Relaxed structures from a DFT study of the reaction O-H* + ZrCp(NMe2)3 → O-Zr(C5H5)(NMe2)2* + HNMe2 (first ligand exchange) on amorphous Ta2O5 with 4.7 OH per nm²

They can include metastable forms and reference structures, such as a clean host or a free molecule. Learned potentials proposed many of the starting structures, and made any amorphous part.

A slab (C11H35N3O66Ta24Zr), relaxed in r2SCAN+rVV10 with the first 49 atoms held:
140
Lattice="11.1278 0 0 -0.443 11.4116 0 0 0 32.5" pbc="T T F"
H 3.724 9.519 6
H 2.882 7.387 6.176
O 2.842 9.295 6.318
O 2.924 6.495 6.567
H 0.595 9.244 6.573
H 1.854 0.684 7.546
O 0.745 9.534 7.479
H 6.773 5.905 7.679
O 9.882 7.999 7.74
O 7.698 6.181 7.752
O 4.599 10.291 7.785
O 2.536 0.328 8.125
O 4.84 5.154 8.054
Ta 2.679 9.712 8.248
Ta 3.183 6.081 8.387
O 7.596 0.341 8.471
O 9.711 10.951 8.577
H 5.228 4.593 8.747
O 1.61 5.16 8.701
O 10.525 2.332 8.774
O 10.202 5.142 8.752
Ta 9.133 6.652 8.841
O 3.209 7.957 8.753
Ta 5.841 0.005 9.033
O 1.934 2.64 8.963
Ta 10.502 9.309 9.037
O 4.866 1.625 9.154
Ta 9.224 1.087 9.33
Ta 0.371 3.85 9.551
O 7.918 2.576 9.663
O 1.227 9.525 9.707
Ta 3.028 1.444 9.814
O 8.508 8.423 9.819
O 3.427 10.754 9.916
O -0.254 7.551 10.129
O 3.652 5.793 10.381
O 8.093 5.995 10.474
O 5.946 4.169 10.618
O 5.814 10.594 10.649
Ta 7.89 4.029 10.814
O 9.86 3.814 10.904
O 9.649 0.663 11.041
O 5.704 8.032 10.97
O 10.435 9.963 11.014
O 1.763 1.004 11.234
O 3.557 2.826 11.165
O 1.224 3.877 11.188
Ta 7.494 7.897 11.373
O 2.809 8.551 11.393
Ta 4.331 4.614 11.554
Ta 0.797 8.428 11.555
Ta 4.37 9.517 11.585
Ta -0.222 11.41 12.222
O 1.249 6.773 12.421
O -0.045 2.03 12.538
O 7.699 9.394 12.486
O 3.774 11.169 12.509
O 8.001 3.527 12.588
Ta 1.947 2.717 12.711
O 10.224 8.087 12.735
O 1.002 9.999 12.71
O 5.38 5.524 12.873
Ta 10.044 3.587 12.979
O 2.921 4.591 12.956
O 9.987 5.427 12.981
O 7.709 6.815 12.99
O 4.852 8.986 13.347
O 3.564 2.247 13.645
O 9.694 11.102 13.702
O 1.588 0.874 13.785
O 0.789 3.908 13.85
Ta 1.761 5.841 14.026
Ta 3.429 0.34 14.062
Ta 9.653 6.988 14.095
Ta 8.194 10.145 14.185
Ta 6.517 5.924 14.322
O 3.059 7.138 14.336
O 6.703 11.298 14.256
O 9.381 3.101 14.718
O 0.151 6.638 14.945
O 2.849 9.994 14.925
O 8.677 8.464 14.974
O 8.333 5.634 15.146
Ta 4.11 8.58 15.104
O 6.253 4.244 15.22
O 5.69 7.216 15.27
O 4.718 0.749 15.474
Ta 7.941 3.597 15.824
O 2.339 5.19 15.817
Ta 6.387 0.116 16.073
O 7.306 1.915 16.208
H 1.876 4.437 16.196
O 5.269 9.721 16.186
O 7.95 10.644 16.205
H 2.986 6.912 16.635
O 3.406 7.767 16.855
H 0.483 9.696 16.85
H 8.189 9.982 16.86
H 2.647 10.753 17.093
O 8.469 4.103 17.581
H 8.92 4.94 17.728
H 5.26 6.066 17.692
H 0.812 6.382 17.706
H 5.438 8.416 17.717
H 6.942 6.584 17.882
C 0.42 9.644 17.947
O 6.331 0.219 18.015
H 3.108 5.083 18.104
H -0.211 8.793 18.207
C 2.625 10.581 18.172
H -0.078 10.561 18.292
C 5.954 6.574 18.359
H 6.811 0.921 18.462
N 1.728 9.498 18.533
H 3.671 10.367 18.475
N 5.485 7.945 18.625
H 2.82 0.108 18.686
C 1.334 6.301 18.651
C 2.559 5.629 18.855
H 7.447 8.711 18.866
Zr 3.068 8.119 19.14
H 6.028 6.025 19.299
C 6.49 8.685 19.404
H 6.146 9.702 19.57
C 0.97 6.912 19.876
H 0.099 7.525 20.052
C 2.947 5.819 20.204
H 6.655 8.192 20.36
H 3.837 5.42 20.668
H 2.479 10.791 20.748
C 1.959 6.606 20.837
N 3.691 9.08 20.888
C 3.168 10.31 21.439
H 4.887 7.46 21.51
H 3.972 11.024 21.677
H 1.97 6.939 21.863
C 4.483 8.403 21.887
H 5.337 9.013 22.221
H 2.619 10.125 22.377
H 3.891 8.169 22.789

A slab (C11H35N3O66Ta24Zr), relaxed in r2SCAN+rVV10 with the first 49 atoms held:
140
Lattice="11.1278 0 0 -0.443 11.4116 0 0 0 32.5" pbc="T T F"
H 3.724 9.519 6
H 2.882 7.387 6.176
O 2.842 9.295 6.318
O 2.924 6.495 6.567
H 0.595 9.244 6.573
H 1.854 0.684 7.546
O 0.745 9.534 7.479
H 6.773 5.905 7.679
O 9.882 7.999 7.74
O 7.698 6.181 7.752
O 4.599 10.291 7.785
O 2.536 0.328 8.125
O 4.84 5.154 8.054
Ta 2.679 9.712 8.248
Ta 3.183 6.081 8.387
O 7.596 0.341 8.471
O 9.711 10.951 8.577
H 5.228 4.593 8.747
O 1.61 5.16 8.701
O 10.525 2.332 8.774
O 10.202 5.142 8.752
Ta 9.133 6.652 8.841
O 3.209 7.957 8.753
Ta 5.841 0.005 9.033
O 1.934 2.64 8.963
Ta 10.502 9.309 9.037
O 4.866 1.625 9.154
Ta 9.224 1.087 9.33
Ta 0.371 3.85 9.551
O 7.918 2.576 9.663
O 1.227 9.525 9.707
Ta 3.028 1.444 9.814
O 8.508 8.423 9.819
O 3.427 10.754 9.916
O -0.254 7.551 10.129
O 3.652 5.793 10.381
O 8.093 5.995 10.474
O 5.946 4.169 10.618
O 5.814 10.594 10.649
Ta 7.89 4.029 10.814
O 9.86 3.814 10.904
O 9.649 0.663 11.041
O 5.704 8.032 10.97
O 10.435 9.963 11.014
O 1.763 1.004 11.234
O 3.557 2.826 11.165
O 1.224 3.877 11.188
Ta 7.494 7.897 11.373
O 2.809 8.551 11.393
Ta 4.33 4.612 11.554
Ta 0.794 8.43 11.556
Ta 4.368 9.524 11.566
Ta -0.228 11.406 12.234
O 1.238 6.768 12.423
O -0.037 2.029 12.545
O 7.71 9.385 12.49
O 3.784 11.171 12.509
O 8.004 3.528 12.588
Ta 1.952 2.713 12.715
O 10.217 8.081 12.733
O 0.987 9.989 12.719
O 5.387 5.501 12.879
Ta 10.046 3.585 12.978
O 2.922 4.589 12.961
O 9.993 5.421 12.988
O 7.708 6.806 12.989
O 4.889 8.993 13.318
O 3.576 2.256 13.646
O 9.674 11.11 13.703
O 1.61 0.871 13.783
O 0.798 3.907 13.861
Ta 1.761 5.846 14.018
Ta 3.463 0.354 14.073
Ta 9.649 6.989 14.098
Ta 8.176 10.137 14.201
Ta 6.529 5.903 14.322
O 3.089 7.122 14.259
O 6.667 11.227 14.29
O 9.378 3.076 14.71
O 0.152 6.648 14.941
O 2.848 9.982 14.884
O 8.673 8.454 14.989
Ta 4.114 8.586 15.032
O 8.343 5.621 15.148
O 6.271 4.219 15.227
O 5.7 7.202 15.259
O 4.757 0.749 15.473
Ta 7.954 3.571 15.832
O 2.345 5.307 15.873
Ta 6.395 0.116 16.164
O 7.323 1.889 16.247
O 5.223 9.693 16.17
O 7.938 10.638 16.24
H 1.845 4.617 16.319
H 0.449 9.8 16.36
H 2.315 0.139 16.586
H 2.994 6.813 16.582
O 3.399 7.698 16.765
H 8.225 10.007 16.905
H 5.597 8.076 17.325
C 0.493 9.655 17.449
O 8.546 4.119 17.555
H 8.948 4.988 17.646
H 0.195 8.629 17.649
C 2.133 11.33 17.63
H 4.986 5.887 17.697
H 3.63 0.161 17.766
H 6.745 6.011 17.755
N 1.83 9.945 17.939
H -0.251 10.333 17.9
O 6.185 0.139 18.05
H 7.766 8.076 17.968
H 1.974 0.605 18.246
H 0.811 6.646 18.201
C 5.818 6.312 18.253
N 5.699 7.778 18.294
C 6.992 8.353 18.699
Zr 3.239 8.644 18.708
H 5.263 10.959 18.692
H 3.1 5.416 18.757
H 6.919 9.438 18.761
C 1.446 6.866 19.048
H 5.83 5.906 19.267
C 2.668 6.22 19.333
H 7.298 7.964 19.671
H 3.251 0.18 19.881
N 4.273 10.058 19.948
C 1.248 7.873 20.021
H 0.419 8.561 20.068
C 3.223 6.818 20.485
C 3.601 11.223 20.522
H 4.758 0.632 20.683
H 5.62 8.606 20.691
H 4.165 6.559 20.946
C 2.349 7.844 20.911
C 5.231 9.589 20.942
H 6.081 10.279 21.048
H 3.16 10.981 21.501
H 2.497 8.497 21.758
H 4.757 9.511 21.932

A slab (C11H35N3O66Ta24Zr), relaxed in r2SCAN+rVV10 with the first 49 atoms held:
140
Lattice="11.1278 0 0 -0.443 11.4116 0 0 0 32.5" pbc="T T F"
H 3.724 9.519 6
H 2.882 7.387 6.176
O 2.842 9.295 6.318
O 2.924 6.495 6.567
H 0.595 9.244 6.573
H 1.854 0.684 7.546
O 0.745 9.534 7.479
H 6.773 5.905 7.679
O 9.882 7.999 7.74
O 7.698 6.181 7.752
O 4.599 10.291 7.785
O 2.536 0.328 8.125
O 4.84 5.154 8.054
Ta 2.679 9.712 8.248
Ta 3.183 6.081 8.387
O 7.596 0.341 8.471
O 9.711 10.951 8.577
H 5.228 4.593 8.747
O 1.61 5.16 8.701
O 10.525 2.332 8.774
O 10.202 5.142 8.752
Ta 9.133 6.652 8.841
O 3.209 7.957 8.753
Ta 5.841 0.005 9.033
O 1.934 2.64 8.963
Ta 10.502 9.309 9.037
O 4.866 1.625 9.154
Ta 9.224 1.087 9.33
Ta 0.371 3.85 9.551
O 7.918 2.576 9.663
O 1.227 9.525 9.707
Ta 3.028 1.444 9.814
O 8.508 8.423 9.819
O 3.427 10.754 9.916
O -0.254 7.551 10.129
O 3.652 5.793 10.381
O 8.093 5.995 10.474
O 5.946 4.169 10.618
O 5.814 10.594 10.649
Ta 7.89 4.029 10.814
O 9.86 3.814 10.904
O 9.649 0.663 11.041
O 5.704 8.032 10.97
O 10.435 9.963 11.014
O 1.763 1.004 11.234
O 3.557 2.826 11.165
O 1.224 3.877 11.188
Ta 7.494 7.897 11.373
O 2.809 8.551 11.393
Ta 4.33 4.613 11.553
Ta 0.794 8.431 11.556
Ta 4.368 9.524 11.567
Ta -0.23 11.409 12.232
O 1.244 6.772 12.428
O -0.039 2.032 12.541
O 7.714 9.387 12.483
O 3.777 11.17 12.505
O 8.003 3.53 12.591
Ta 1.95 2.715 12.713
O 10.221 8.082 12.738
O 0.99 9.994 12.715
O 5.381 5.519 12.872
Ta 10.047 3.587 12.983
O 2.926 4.589 12.965
O 9.992 5.424 12.985
O 7.71 6.808 12.988
O 4.885 8.998 13.322
O 3.572 2.25 13.64
O 9.673 11.111 13.701
O 1.599 0.872 13.784
O 0.8 3.911 13.859
Ta 1.764 5.846 14.022
Ta 3.448 0.348 14.067
Ta 9.651 6.987 14.1
Ta 8.179 10.132 14.196
Ta 6.517 5.917 14.319
O 3.096 7.122 14.269
O 6.654 11.204 14.274
O 9.395 3.083 14.718
O 0.156 6.648 14.935
O 2.838 9.978 14.885
O 8.668 8.452 14.986
Ta 4.111 8.588 15.037
O 8.333 5.609 15.136
O 6.242 4.244 15.231
O 5.712 7.231 15.256
O 4.738 0.749 15.467
Ta 7.942 3.595 15.806
O 2.338 5.313 15.883
Ta 6.387 0.119 16.134
O 7.306 1.9 16.159
O 5.202 9.71 16.194
O 7.938 10.649 16.228
H 1.796 4.666 16.344
H 0.393 9.73 16.536
H 2.314 0.046 16.618
H 3.005 6.816 16.596
O 3.424 7.694 16.778
H 8.221 10.023 16.899
H 5.654 8.073 17.301
O 8.467 4.073 17.572
C 0.491 9.627 17.626
H 3.672 0.093 17.747
H 5.092 5.879 17.672
H 6.854 6.033 17.743
C 2.167 11.273 17.659
H 7.831 8.103 17.914
H 0.182 8.616 17.885
O 6.247 0.198 18.035
N 1.857 9.906 18.034
H -0.214 10.338 18.087
C 5.917 6.317 18.229
H 2.045 0.58 18.273
H 8.4 3.426 18.281
H 0.874 6.623 18.337
N 5.772 7.782 18.27
C 7.065 8.375 18.654
Zr 3.326 8.63 18.734
H 6.977 9.459 18.717
H 5.336 11.002 18.671
H 3.205 5.412 18.758
C 1.556 6.845 19.145
H 5.928 5.914 19.244
C 2.795 6.205 19.364
H 7.391 7.99 19.621
H 3.347 0.196 19.878
N 4.369 10.074 19.94
C 1.4 7.841 20.137
H 0.569 8.522 20.232
C 3.403 6.799 20.492
C 3.694 11.232 20.52
H 4.849 0.64 20.694
H 5.743 8.642 20.673
H 4.368 6.544 20.903
C 5.35 9.624 20.92
C 2.543 7.814 20.971
H 6.196 10.322 21.003
H 3.247 10.982 21.495
H 2.728 8.46 21.815
H 4.896 9.553 21.921

A slab (C11H35N3O66Ta24Zr), relaxed in r2SCAN+rVV10 with the first 49 atoms held:
140
Lattice="11.1278 0 0 -0.443 11.4116 0 0 0 32.5" pbc="T T F"
H 3.724 9.519 6
H 2.882 7.387 6.176
O 2.842 9.295 6.318
O 2.924 6.495 6.567
H 0.595 9.244 6.573
H 1.854 0.684 7.546
O 0.745 9.534 7.479
H 6.773 5.905 7.679
O 9.882 7.999 7.74
O 7.698 6.181 7.752
O 4.599 10.292 7.785
O 2.536 0.328 8.125
O 4.84 5.154 8.054
Ta 2.679 9.712 8.248
Ta 3.183 6.081 8.387
O 7.596 0.341 8.471
O 9.711 10.951 8.577
H 5.228 4.592 8.747
O 1.61 5.16 8.701
O 10.525 2.332 8.774
O 10.202 5.142 8.752
Ta 9.133 6.652 8.841
O 3.209 7.957 8.753
Ta 5.841 0.005 9.033
O 1.934 2.64 8.963
Ta 10.502 9.309 9.037
O 4.866 1.625 9.154
Ta 9.224 1.087 9.33
Ta 0.372 3.85 9.551
O 7.918 2.576 9.663
O 1.227 9.526 9.707
Ta 3.028 1.444 9.814
O 8.508 8.423 9.819
O 3.427 10.754 9.916
O -0.254 7.551 10.128
O 3.652 5.792 10.381
O 8.093 5.994 10.474
O 5.946 4.169 10.618
O 5.814 10.594 10.649
Ta 7.89 4.029 10.814
O 9.86 3.814 10.904
O 9.649 0.663 11.041
O 5.704 8.032 10.97
O 10.435 9.963 11.014
O 1.763 1.004 11.234
O 3.557 2.826 11.165
O 1.224 3.877 11.188
Ta 7.494 7.897 11.373
O 2.809 8.551 11.393
Ta 0.812 8.432 11.542
Ta 4.327 4.613 11.552
Ta 4.378 9.51 11.613
Ta -0.22 11.405 12.224
O 1.232 6.767 12.414
O 7.701 9.398 12.476
O 3.756 11.184 12.52
O -0.042 2.031 12.552
O 8.012 3.521 12.592
Ta 1.956 2.707 12.712
O 10.21 8.101 12.7
O 0.991 9.987 12.725
O 5.368 5.525 12.886
Ta 10.048 3.593 12.973
O 2.925 4.585 12.955
O 9.985 5.434 12.976
O 7.706 6.814 12.988
O 4.815 8.98 13.347
O 3.564 2.253 13.67
O 9.676 11.117 13.696
O 1.6 0.867 13.78
O 0.799 3.915 13.846
Ta 1.739 5.826 14.015
Ta 3.444 0.343 14.085
Ta 9.66 7.016 14.06
O 3.079 7.122 14.237
Ta 8.169 10.164 14.177
O 6.649 11.27 14.217
Ta 6.488 5.965 14.32
O 9.425 3.179 14.747
O 0.148 6.669 14.921
O 8.662 8.476 14.951
O 2.861 10.022 15.005
O 8.34 5.68 15.139
Ta 3.996 8.517 15.141
O 6.275 4.331 15.292
O 5.698 7.276 15.271
O 4.757 0.762 15.48
Ta 8.02 3.77 15.85
O 2.325 5.267 15.828
Ta 6.491 0.338 16.054
O 7.342 2.034 16.114
O 5.372 9.689 16.155
O 7.916 10.715 16.168
H 1.867 4.558 16.285
H 6.075 9.12 16.49
H 3.021 6.839 16.741
O 3.401 7.739 16.795
H 8.296 7.609 16.895
H 10.549 10.503 16.932
H 8.304 10.358 17.012
H 10.384 8.805 17.387
O 8.603 4.13 17.597
C 10.417 9.82 17.782
O 6.382 0.235 17.931
H 5.824 7.288 17.88
C 8.051 7.27 17.891
H 9.628 0.792 18.044
H 8.625 4.994 18.036
C 6.75 7.129 18.418
H 0.184 9.915 18.412
N 9.203 10.134 18.53
H 6.032 10.952 18.63
H 10.055 6.935 18.825
C 9.636 0.133 18.922
C 8.977 6.915 18.91
H 4.625 8.678 19.024
H 8.737 0.379 19.497
H 10.513 0.385 19.532
H 4.019 10.258 19.494
C 6.864 6.701 19.764
Zr 7.921 9.016 19.75
C 4.665 9.428 19.81
N 6.027 9.895 20.05
C 8.237 6.552 20.067
H 6.037 6.508 20.432
H 5.928 0.457 20.617
H 4.229 9.003 20.726
H -0.358 9.798 20.871
H 8.653 6.23 21.01
C 5.999 10.988 21.025
H 7.009 11.29 21.312
N 8.858 9.287 21.556
C 10.267 9.5 21.793
H 5.47 10.684 21.939
H 10.761 8.591 22.172
H 7.105 8.664 22.536
H 10.431 10.292 22.539
C 8.16 8.868 22.752
H 8.595 7.955 23.187
H 8.188 9.647 23.528

A slab (H12O66Ta24), relaxed in r2SCAN+rVV10 with the first 49 atoms held:
102
Lattice="11.1278 0 0 -0.443 11.4116 0 0 0 32.5" pbc="T T F"
H 3.724 9.519 6
H 2.882 7.387 6.176
O 2.842 9.295 6.318
O 2.924 6.495 6.567
H 0.595 9.244 6.573
H 1.854 0.684 7.546
O 0.745 9.534 7.479
H 6.773 5.905 7.679
O 9.882 7.999 7.74
O 7.698 6.181 7.752
O 4.599 10.292 7.785
O 2.536 0.328 8.125
O 4.84 5.154 8.054
Ta 2.679 9.712 8.248
Ta 3.183 6.081 8.387
O 7.596 0.341 8.471
O 9.711 10.951 8.577
H 5.228 4.592 8.747
O 1.61 5.16 8.701
O 10.525 2.332 8.774
O 10.202 5.142 8.752
Ta 9.133 6.652 8.841
O 3.209 7.957 8.753
Ta 5.841 0.005 9.033
O 1.934 2.64 8.963
Ta 10.502 9.309 9.037
O 4.866 1.625 9.154
Ta 9.224 1.087 9.33
Ta 0.372 3.85 9.551
O 7.918 2.576 9.663
O 1.227 9.526 9.707
Ta 3.028 1.444 9.814
O 8.508 8.423 9.819
O 3.427 10.754 9.916
O -0.254 7.551 10.128
O 3.652 5.792 10.381
O 8.093 5.994 10.474
O 5.946 4.169 10.618
O 5.814 10.594 10.649
Ta 7.89 4.029 10.814
O 9.86 3.814 10.904
O 9.649 0.663 11.041
O 5.704 8.032 10.97
O 10.435 9.963 11.014
O 1.763 1.004 11.234
O 3.557 2.826 11.165
O 1.224 3.877 11.188
Ta 7.494 7.897 11.373
O 2.809 8.551 11.393
Ta 0.811 8.427 11.545
Ta 4.327 4.612 11.552
Ta 4.378 9.512 11.612
Ta -0.207 11.404 12.217
O 1.215 6.758 12.401
O 7.701 9.409 12.468
O 3.764 11.203 12.513
O -0.041 2.03 12.562
O 8.009 3.507 12.584
Ta 1.953 2.716 12.717
O 10.2 8.1 12.714
O 0.993 9.982 12.725
O 2.921 4.595 12.95
O 5.372 5.518 12.887
Ta 10.042 3.594 12.973
O 9.953 5.432 12.997
O 7.693 6.826 13.001
O 4.824 8.996 13.341
O 3.571 2.281 13.682
O 9.698 11.11 13.692
O 1.626 0.87 13.769
O 0.791 3.924 13.84
Ta 1.748 5.84 14.014
Ta 3.473 0.37 14.082
Ta 9.652 7.023 14.084
O 3.069 7.156 14.208
Ta 8.193 10.159 14.161
Ta 6.485 5.958 14.327
O 6.7 11.305 14.254
O 9.394 3.174 14.746
O 0.15 6.665 14.915
O 8.653 8.491 14.971
O 2.899 10.064 15.012
Ta 3.996 8.529 15.145
O 8.329 5.692 15.167
O 6.291 4.289 15.259
O 5.663 7.248 15.276
O 4.822 0.786 15.468
O 2.345 5.276 15.813
Ta 8.02 3.771 15.873
Ta 6.525 0.349 16.078
O 5.423 9.687 16.125
O 7.996 10.759 16.177
O 7.363 2.039 16.271
H 1.905 4.574 16.297
H 6.103 9.091 16.462
H 2.986 6.873 16.761
O 3.337 7.785 16.762
H 8.413 10.337 16.932
O 8.606 4.243 17.602
H 8.82 5.123 17.92
O 6.331 0.134 17.97
H 5.466 10.817 18.427

A slab (C9H28N2O66Ta24Zr), relaxed in r2SCAN+rVV10 with the first 49 atoms held:
130
Lattice="11.1278 0 0 -0.443 11.4116 0 0 0 32.5" pbc="T T F"
H 3.724 9.519 6
H 2.882 7.387 6.176
O 2.842 9.295 6.318
O 2.924 6.495 6.567
H 0.595 9.244 6.573
H 1.854 0.684 7.546
O 0.745 9.534 7.479
H 6.773 5.905 7.679
O 9.882 7.999 7.74
O 7.698 6.181 7.752
O 4.599 10.291 7.785
O 2.536 0.328 8.125
O 4.84 5.154 8.054
Ta 2.679 9.712 8.248
Ta 3.183 6.081 8.387
O 7.596 0.341 8.471
O 9.711 10.951 8.577
H 5.228 4.593 8.747
O 1.61 5.16 8.701
O 10.525 2.332 8.774
O 10.202 5.142 8.752
Ta 9.133 6.652 8.841
O 3.209 7.957 8.753
Ta 5.841 0.005 9.033
O 1.934 2.64 8.963
Ta 10.502 9.309 9.037
O 4.866 1.625 9.154
Ta 9.224 1.087 9.33
Ta 0.371 3.85 9.551
O 7.918 2.576 9.663
O 1.227 9.525 9.707
Ta 3.028 1.444 9.814
O 8.508 8.423 9.819
O 3.427 10.754 9.916
O -0.254 7.551 10.129
O 3.652 5.793 10.381
O 8.093 5.995 10.474
O 5.946 4.169 10.618
O 5.814 10.594 10.649
Ta 7.89 4.029 10.814
O 9.86 3.814 10.904
O 9.649 0.663 11.041
O 5.704 8.032 10.97
O 10.435 9.963 11.014
O 1.763 1.004 11.234
O 3.557 2.826 11.165
O 1.224 3.877 11.188
Ta 7.494 7.897 11.373
O 2.809 8.551 11.393
Ta 4.319 4.612 11.555
Ta 0.803 8.411 11.568
Ta 4.37 9.516 11.557
Ta -0.223 11.397 12.227
O -0.047 2.024 12.542
O 1.308 6.803 12.506
O 7.71 9.347 12.493
O 3.789 11.155 12.509
O 7.996 3.499 12.584
Ta 1.943 2.717 12.71
O 10.246 8.058 12.731
O 1.003 9.987 12.713
O 5.351 5.543 12.875
Ta 10.024 3.562 12.981
O 2.908 4.607 12.963
O 9.972 5.4 12.974
O 7.707 6.77 12.988
O 4.825 8.945 13.334
O 3.571 2.267 13.642
O 9.696 11.101 13.695
O 1.61 0.881 13.779
O 0.77 3.899 13.846
Ta 3.463 0.361 14.059
Ta 1.742 5.801 14.117
Ta 9.641 6.969 14.072
O 6.552 11.167 14.084
Ta 6.499 5.923 14.309
Ta 8.204 10.155 14.26
O 2.978 7.15 14.611
O 9.354 3.093 14.74
O 8.658 8.425 14.931
O 2.879 10.024 14.947
O 0.115 6.579 14.963
Ta 4.112 8.599 15.061
O 6.248 4.215 15.176
O 8.312 5.612 15.166
O 5.666 7.204 15.267
O 4.796 0.748 15.415
Ta 7.935 3.654 15.837
O 2.301 5.004 15.824
Ta 6.551 0.177 15.914
H 1.978 4.136 16.078
O 7.94 10.749 16.068
O 5.347 9.683 16.242
O 7.279 1.94 16.28
H 4.587 5.993 17.125
O 3.607 8.176 17.059
H 7.886 7.516 17.216
H 3.079 7.396 17.256
O 8.417 4.19 17.596
H 7.653 9.85 17.628
H 9.362 8.371 17.707
H 8.67 5.103 17.762
O 5.876 11.317 17.935
C 8.372 8.039 18.036
H 5.614 5.019 18.164
C 4.925 5.876 18.15
Zr 5.109 9.072 18.301
N 7.555 9.205 18.427
H 6.479 0.644 18.526
N 5.594 7.06 18.662
H 4.057 5.585 18.771
H 8.488 7.368 18.887
H 2.004 9.16 18.944
H 3.636 0.145 18.972
H 9.222 10.144 19.357
C 2.88 9.42 19.518
C 3.505 10.687 19.531
C 8.176 9.894 19.569
H 6.952 5.859 19.746
H 7.637 10.813 19.786
C 6.251 6.694 19.899
H 6.814 7.524 20.328
C 3.621 8.548 20.344
C 4.632 10.596 20.377
H 3.408 7.505 20.522
H 8.149 9.252 20.451
H 5.316 11.396 20.616
H 5.529 6.359 20.665
C 4.707 9.278 20.876
H 5.452 8.903 21.56

A slab (C9H28N2O66Ta24Zr), relaxed in r2SCAN+rVV10 with the first 49 atoms held:
130
Lattice="11.1278 0 0 -0.443 11.4116 0 0 0 32.5" pbc="T T F"
H 3.724 9.519 6
H 2.882 7.387 6.176
O 2.842 9.295 6.318
O 2.924 6.495 6.567
H 0.595 9.244 6.573
H 1.854 0.684 7.546
O 0.745 9.534 7.479
H 6.773 5.905 7.679
O 9.882 7.999 7.74
O 7.698 6.181 7.752
O 4.599 10.291 7.785
O 2.536 0.328 8.125
O 4.84 5.154 8.054
Ta 2.679 9.712 8.248
Ta 3.183 6.081 8.387
O 7.596 0.341 8.471
O 9.711 10.951 8.577
H 5.228 4.593 8.747
O 1.61 5.16 8.701
O 10.525 2.332 8.774
O 10.202 5.142 8.752
Ta 9.133 6.652 8.841
O 3.209 7.957 8.753
Ta 5.841 0.005 9.033
O 1.934 2.64 8.963
Ta 10.502 9.309 9.037
O 4.866 1.625 9.154
Ta 9.224 1.087 9.33
Ta 0.371 3.85 9.551
O 7.918 2.576 9.663
O 1.227 9.525 9.707
Ta 3.028 1.444 9.814
O 8.508 8.423 9.819
O 3.427 10.754 9.916
O -0.254 7.551 10.129
O 3.652 5.793 10.381
O 8.093 5.995 10.474
O 5.946 4.169 10.618
O 5.814 10.594 10.649
Ta 7.89 4.029 10.814
O 9.86 3.814 10.904
O 9.649 0.663 11.041
O 5.704 8.032 10.97
O 10.435 9.963 11.014
O 1.763 1.004 11.234
O 3.557 2.826 11.165
O 1.224 3.877 11.188
Ta 7.494 7.897 11.373
O 2.809 8.551 11.393
Ta 4.334 4.614 11.547
Ta 0.819 8.476 11.527
Ta 4.382 9.51 11.624
Ta 0.226 0.013 12.222
O 1.292 6.746 12.366
O -0.05 2.037 12.549
O 7.727 9.387 12.476
O 3.807 11.212 12.539
O 8.005 3.537 12.594
Ta 1.943 2.709 12.712
O 1.021 10.009 12.69
O 10.312 8.078 12.783
O 2.923 4.606 12.927
O 5.388 5.514 12.878
Ta 10.039 3.597 12.989
O 9.999 5.438 12.979
O 7.731 6.827 13.002
O 4.775 8.924 13.337
O 1.618 0.87 13.744
O 9.731 11.097 13.703
O 3.504 2.334 13.785
O 0.805 3.914 13.845
Ta 1.717 5.874 13.92
Ta 3.471 0.353 14.104
Ta 9.665 6.997 14.119
Ta 8.207 10.17 14.179
O 6.786 11.369 14.202
Ta 6.513 5.936 14.325
O 2.97 7.08 14.505
O 9.405 3.134 14.74
O 0.178 6.549 14.962
O 8.679 8.46 14.967
O 2.854 10.051 14.971
O 8.336 5.642 15.146
O 6.25 4.267 15.246
Ta 4.094 8.6 15.236
H 3.174 3.862 15.27
O 5.605 7.143 15.303
O 4.778 0.803 15.475
O 2.768 4.666 15.651
Ta 7.974 3.67 15.849
H 3.506 5.218 15.943
O 5.432 9.757 15.918
Ta 6.469 0.191 16.072
O 7.35 1.974 16.22
O 8.025 10.701 16.182
H 8.217 10.025 16.839
O 3.492 8.083 16.963
O 8.47 4.184 17.606
H 6.425 8.029 17.787
H 3.234 10.63 17.826
O 6.317 0.048 17.948
H 1.538 11.057 18.039
H 2.074 5.579 18.249
H 8.446 3.561 18.337
H 5.642 10.609 18.438
C 2.471 10.861 18.584
H 4.71 5.363 18.716
H 7.503 9.109 18.687
C 6.64 8.43 18.782
Zr 3.577 8.3 18.92
H 3.239 0.377 19.075
C 2.599 5.962 19.112
N 5.488 9.144 19.318
C 3.989 5.855 19.355
H 6.962 7.604 19.434
N 2.319 9.771 19.541
H 0.316 10.203 20.036
C 2.03 6.707 20.169
H 0.989 6.974 20.262
C 1.295 10.05 20.514
H 6.617 10.44 20.549
C 4.276 6.521 20.572
C 5.794 9.715 20.621
H 5.249 6.615 21.03
H 4.92 10.237 21.018
C 3.066 7.047 21.076
H 1.522 10.964 21.08
H 1.202 9.228 21.224
H 6.096 8.947 21.349
H 2.956 7.627 21.98
